Relaxed crystal structures

BaSeF6 (R-3m), relaxed in r2SCAN+rVV10:
{"group": "R-3m", "cell": {"a": 7.454, "c": 7.271}, "sites": [["Ba", "3a", 0, 0, 0], ["Se", "3b", 0, 0, 0.5], ["F", "18h", 0.1183, 0.8817, 0.6648]]}

BaNiF6 (R-3m), relaxed in r2SCAN+rVV10:
{"group": "R-3m", "cell": {"a": 7.263, "c": 6.926}, "sites": [["Ba", "3a", 0, 0, 0], ["Ni", "3b", 0, 0, 0.5], ["F", "18h", 0.1133, 0.8867, 0.6523]]}
